Relaxed structures: I41/amd Mo2N(001) on F-43m ScNiSb(100)

2 cells of Mo2N(001) on 2 of ScNiSb(100), with [1-10] along [001]; the film is strained by +0.8% and +0.8% in the plane and +0.8% along its normal. The learned potential PET-MAD placed the film on the substrate, for up to three pairs of terminations. DFT then relaxed up to 6 Å on each side of the interface, with the rest of the substrate held and the rest of the film rigid, and the same atoms of each slab alone.

The interface (24 Mo, 12 N, 16 Ni, 16 Sb and 16 Sc atoms), relaxed in r2SCAN+rVV10:
84
Lattice="4.2891 4.2891 0 -4.2891 4.2891 0 0 0 50.4" pbc="T T F"
Ni 0.002 6.431 7.53
Sb -0.002 0.063 8.645
Sb -0.002 4.222 8.65
Sc -2.136 2.144 8.775
Sc 2.133 2.144 8.775
Ni -2.144 4.288 10.261
Ni 2.146 4.287 10.26
Sc 0 4.291 11.73
Sc 0.001 8.575 11.729
Sb -2.142 2.142 11.761
Sb 2.139 2.143 11.761
Ni 0 2.145 13.247
Ni 0 6.434 13.247
Sb 0 0 14.763
Sc -2.145 2.145 14.763
Sc 2.145 2.145 14.763
Sb 0 4.289 14.763
Ni -2.145 4.289 16.28
Ni 2.145 4.289 16.28
Sc 0 0 17.796
Sb -2.145 2.145 17.796
Sb 2.145 2.145 17.796
Sc 0 4.289 17.796
Ni 0 2.145 19.312
Ni 0 6.434 19.312
Sb 0 0 20.829
Sc -2.145 2.145 20.829
Sc 2.145 2.145 20.829
Sb 0 4.289 20.829
Ni -2.145 4.289 22.345
Ni 2.145 4.289 22.345
Sc 0 0 23.862
Sb -2.145 2.145 23.862
Sb 2.145 2.145 23.862
Sc 0 4.289 23.862
Ni 0 2.145 25.378
Ni 0 6.434 25.378
Sc -2.143 2.144 26.878
Sc 2.143 2.144 26.878
Sb 0 4.293 26.903
Sb 0 8.574 26.904
Ni -2.145 4.289 28.393
Ni 2.144 4.289 28.393
Sb -2.047 2.144 29.852
Sb 2.046 2.145 29.852
Sc -0.001 4.469 29.981
Sc 0 8.398 29.987
Ni -0.001 2.145 31.331
N -2.147 4.28 32.752
N 2.145 4.28 32.759
Mo -2.144 6.416 32.815
Mo 2.139 6.424 32.816
Mo -0.004 0.053 32.973
Mo 0 4.239 32.968
Mo -0.001 2.149 34.602
Mo -0.002 6.426 34.624
Mo -2.142 4.283 34.836
Mo 2.138 4.284 34.841
N 2.143 2.143 34.895
N 2.141 6.433 34.895
N -0.002 2.139 36.705
N -0.002 6.428 36.709
Mo -0.003 4.287 36.775
Mo -0.005 8.569 36.78
Mo -2.144 6.416 36.961
Mo 2.143 6.414 36.962
Mo -2.148 4.281 38.641
Mo 2.142 4.281 38.641
Mo 0.002 2.098 38.782
Mo 0.002 6.387 38.782
N -0.003 4.224 38.881
N -0.002 8.513 38.881
N -2.151 4.221 40.714
N 2.138 4.221 40.714
Mo -2.147 6.395 40.829
Mo 2.142 6.395 40.829
Mo -0.001 4.276 40.976
Mo -0.001 8.565 40.976
Mo 0 2.034 42.653
Mo -2.147 4.327 42.701
Mo 2.142 4.327 42.701
Mo 0 6.323 42.653
N -2.146 2.181 42.982
N 2.143 2.181 42.982

The strained slab of I41/amd Mo2N(001) alone (24 Mo and 12 N atoms), relaxed in r2SCAN+rVV10:
36
Lattice="4.2891 4.2891 0 -4.2891 4.2891 0 0 0 24" pbc="T T F"
N -2.15 4.22 6.804
N 2.139 4.22 6.804
Mo -2.149 6.364 7.081
Mo 2.14 6.364 7.081
Mo -0.006 4.211 7.18
Mo -0.006 8.5 7.18
Mo -0.004 2.075 8.779
Mo -0.004 6.364 8.779
Mo -2.152 4.206 8.96
Mo 2.137 4.206 8.96
N -2.152 6.349 9.087
N 2.137 6.349 9.087
N -0.006 2.061 10.893
N -0.006 6.35 10.893
Mo -0.01 4.207 10.981
Mo -0.01 8.496 10.981
Mo -2.147 6.345 11.18
Mo 2.142 6.345 11.18
Mo -2.151 4.207 12.834
Mo 2.138 4.207 12.834
Mo -0.001 2.023 12.975
Mo -0.001 6.313 12.975
N -0.006 4.15 13.074
N -0.006 8.439 13.074
N -2.155 4.147 14.907
N 2.135 4.147 14.907
Mo -2.15 6.321 15.022
Mo 2.139 6.321 15.022
Mo -0.005 4.202 15.169
Mo -0.005 8.491 15.169
Mo -0.003 1.959 16.846
Mo -0.003 6.249 16.846
Mo -2.15 4.253 16.894
Mo 2.139 4.253 16.894
N -2.149 6.396 17.175
N 2.14 6.396 17.175
